Relaxed structures: Fm-3m NaF(100) on Fm-3m CdO(100)

5 cells of NaF(100) on 5 of CdO(100), with [03-1] along [01-3]; the film is strained by +3.5% and +3.5% in the plane and −1.1% along its normal. The learned potential PET-MAD placed the film on the substrate, for up to three pairs of terminations. DFT then relaxed up to 6 Å on each side of the interface, with the rest of the substrate held and the rest of the film rigid, and the same atoms of each slab alone.

The interface (50 Cd, 40 F, 40 Na and 50 O atoms), relaxed in r2SCAN+rVV10:
180
Lattice="3.3274 6.6548 0 -6.6548 3.3274 0 0 0 53.76" pbc="T T F"
Cd -1.663 1.662 7.045
O -3.328 3.326 7.038
O 0 3.326 7.038
Cd -4.99 4.989 7.045
Cd -1.663 4.989 7.045
Cd 1.665 4.989 7.045
O -3.328 6.654 7.038
O 0 6.654 7.038
O 3.327 6.654 7.038
Cd -1.663 8.317 7.045
O -1.668 1.662 9.381
Cd -3.33 3.325 9.369
Cd -0.003 3.325 9.369
O -4.995 4.989 9.381
O -1.668 4.989 9.381
O 1.66 4.989 9.381
Cd -3.33 6.653 9.369
Cd -0.003 6.653 9.369
Cd 3.325 6.653 9.369
O -1.668 8.317 9.381
O 0 0 11.709
Cd -1.664 1.664 11.709
O -3.327 3.327 11.709
O 0 3.327 11.709
Cd -4.991 4.991 11.709
Cd -1.664 4.991 11.709
Cd 1.664 4.991 11.709
O -3.327 6.655 11.709
O 0 6.655 11.709
Cd -1.664 8.319 11.709
Cd 0 0 14.062
O -1.664 1.664 14.062
Cd -3.327 3.327 14.062
Cd 0 3.327 14.062
O -4.991 4.991 14.062
O -1.664 4.991 14.062
O 1.664 4.991 14.062
Cd -3.327 6.655 14.062
Cd 0 6.655 14.062
O -1.664 8.319 14.062
O 0 0 16.415
Cd -1.664 1.664 16.415
O -3.327 3.327 16.415
O 0 3.327 16.415
Cd -4.991 4.991 16.415
Cd -1.664 4.991 16.415
Cd 1.664 4.991 16.415
O -3.327 6.655 16.415
O 0 6.655 16.415
Cd -1.664 8.319 16.415
Cd 0 0 18.768
O -1.664 1.664 18.768
Cd -3.327 3.327 18.768
Cd 0 3.327 18.768
O -4.991 4.991 18.768
O -1.664 4.991 18.768
O 1.664 4.991 18.768
Cd -3.327 6.655 18.768
Cd 0 6.655 18.768
O -1.664 8.319 18.768
O 0 0 21.121
Cd -1.664 1.664 21.121
O -3.327 3.327 21.121
O 0 3.327 21.121
Cd -4.991 4.991 21.121
Cd -1.664 4.991 21.121
Cd 1.664 4.991 21.121
O -3.327 6.655 21.121
O 0 6.655 21.121
Cd -1.664 8.319 21.121
Cd 0 0 23.474
O -1.664 1.664 23.474
Cd -3.327 3.327 23.474
Cd 0 3.327 23.474
O -4.991 4.991 23.474
O -1.664 4.991 23.474
O 1.664 4.991 23.474
Cd -3.327 6.655 23.474
Cd 0 6.655 23.474
O -1.664 8.319 23.474
Cd -1.664 1.665 25.809
O -6.633 3.325 25.802
O -3.349 3.33 25.803
O 0.002 3.306 25.814
Cd -4.99 5.008 25.807
Cd -1.643 4.991 25.812
Cd 1.644 4.991 25.812
O -3.327 6.656 25.806
O 0.003 6.675 25.813
Cd -1.66 8.3 25.808
O -1.663 1.666 28.143
Cd -3.35 3.347 28.083
O -1.642 4.972 28.109
O 1.645 5.01 28.116
Cd -3.327 6.658 28.119
Cd -3.303 9.963 28.074
Cd -0.017 3.297 28.188
O -4.962 5.012 28.205
Cd 0.023 6.68 28.191
O -1.687 8.294 28.203
F -0.262 2.7 30.788
Na -4.622 5.559 30.819
F 0.349 7.213 30.784
Na -1.943 7.683 30.817
Na -2.564 2.967 30.929
F -4.937 3.295 30.914
Na 0.047 4.959 30.904
Na 2.664 6.939 30.938
F -4.23 7.923 30.941
F -2.325 5.306 30.955
Na -0.262 2.639 33.14
F -2.588 2.928 33.148
F 2.687 6.974 33.147
Na 0.359 7.267 33.14
Na -4.256 7.919 33.15
Na -4.938 3.289 33.151
F 0.052 4.954 33.153
Na -2.299 5.311 33.153
F -4.634 5.604 33.153
F -1.924 7.632 33.152
F -0.282 2.625 35.414
Na -2.609 2.95 35.408
F -4.941 3.288 35.415
Na 0.05 4.952 35.411
F -2.283 5.285 35.414
Na -4.614 5.614 35.413
Na 2.708 6.952 35.408
F 0.381 7.278 35.414
Na -1.944 7.616 35.413
F -4.272 7.946 35.414
Na -0.283 2.623 37.676
F -2.612 2.955 37.676
Na -4.941 3.288 37.676
F 0.05 4.952 37.676
Na -2.279 5.285 37.676
F -4.609 5.617 37.676
F 2.712 6.948 37.676
Na 0.383 7.281 37.676
F -1.947 7.614 37.676
Na -4.276 7.947 37.676
F -0.283 2.623 39.925
Na -2.612 2.955 39.925
F -4.941 3.288 39.925
Na 0.05 4.952 39.925
F -2.279 5.285 39.925
Na -4.609 5.617 39.925
Na 2.712 6.948 39.925
F 0.383 7.281 39.925
Na -1.947 7.614 39.925
F -4.276 7.947 39.925
Na -0.283 2.623 42.173
F -2.612 2.955 42.173
Na -4.941 3.288 42.173
F 0.05 4.952 42.173
Na -2.279 5.285 42.173
F -4.609 5.617 42.173
F 2.712 6.948 42.173
Na 0.383 7.281 42.173
F -1.947 7.614 42.173
Na -4.276 7.947 42.173
F -0.278 2.626 44.438
Na -2.605 2.959 44.441
F -4.937 3.291 44.438
Na 0.056 4.956 44.441
F -2.275 5.288 44.438
Na -4.602 5.621 44.441
Na 2.718 6.952 44.441
F 0.387 7.284 44.438
Na -1.94 7.618 44.441
F -4.271 7.95 44.438
Na -0.283 2.622 46.691
F -2.612 2.955 46.722
Na -4.941 3.287 46.691
F 0.05 4.951 46.722
Na -2.279 5.284 46.691
F -4.608 5.617 46.722
F 2.712 6.948 46.722
Na 0.382 7.28 46.691
F -1.946 7.613 46.722
Na -4.276 7.946 46.691

The strained slab of Fm-3m NaF(100) alone (40 F and 40 Na atoms), relaxed in r2SCAN+rVV10:
80
Lattice="3.3274 6.6548 0 -6.6548 3.3274 0 0 0 30.24" pbc="T T F"
F -0.286 2.621 7.19
Na -2.617 2.954 7.219
F -4.944 3.286 7.191
Na 0.046 4.948 7.221
F -2.284 5.283 7.19
Na -4.61 5.615 7.221
Na 2.704 6.949 7.218
F 0.38 7.28 7.189
Na -1.952 7.615 7.22
F -4.28 7.944 7.19
Na -0.282 2.619 9.472
F -2.616 2.955 9.476
Na -4.94 3.284 9.474
F 0.048 4.951 9.476
Na -2.281 5.284 9.474
F -4.612 5.615 9.477
F 2.71 6.946 9.475
Na 0.382 7.278 9.47
F -1.953 7.611 9.476
Na -4.278 7.943 9.471
F -0.287 2.624 11.741
Na -2.615 2.958 11.74
F -4.946 3.287 11.741
Na 0.049 4.953 11.74
F -2.282 5.285 11.741
Na -4.615 5.614 11.738
Na 2.708 6.946 11.739
F 0.378 7.282 11.739
Na -1.951 7.612 11.741
F -4.281 7.947 11.741
Na -0.281 2.623 14.006
F -2.61 2.955 14.006
Na -4.939 3.288 14.006
F 0.052 4.952 14.006
Na -2.278 5.285 14.006
F -4.607 5.617 14.006
F 2.713 6.948 14.006
Na 0.384 7.281 14.006
F -1.945 7.614 14.006
Na -4.274 7.947 14.006
F -0.281 2.623 16.254
Na -2.61 2.955 16.254
F -4.939 3.288 16.254
Na 0.052 4.952 16.254
F -2.278 5.285 16.254
Na -4.607 5.617 16.254
Na 2.713 6.948 16.254
F 0.384 7.281 16.254
Na -1.945 7.614 16.254
F -4.274 7.947 16.254
Na -0.281 2.623 18.503
F -2.61 2.955 18.503
Na -4.939 3.288 18.503
F 0.052 4.952 18.503
Na -2.278 5.285 18.503
F -4.607 5.617 18.503
F 2.713 6.948 18.503
Na 0.384 7.281 18.503
F -1.945 7.614 18.503
Na -4.274 7.947 18.503
F -0.277 2.626 20.767
Na -2.604 2.96 20.771
F -4.935 3.291 20.767
Na 0.058 4.956 20.771
F -2.273 5.288 20.767
Na -4.6 5.621 20.771
Na 2.72 6.952 20.771
F 0.389 7.284 20.767
Na -1.938 7.618 20.771
F -4.27 7.95 20.767
Na -0.281 2.622 23.021
Na -4.94 3.287 23.021
Na -2.278 5.284 23.021
Na 0.384 7.28 23.021
Na -4.274 7.946 23.021
F -2.61 2.955 23.051
F 0.052 4.951 23.051
F -4.607 5.617 23.051
F 2.714 6.948 23.051
F -1.945 7.613 23.051
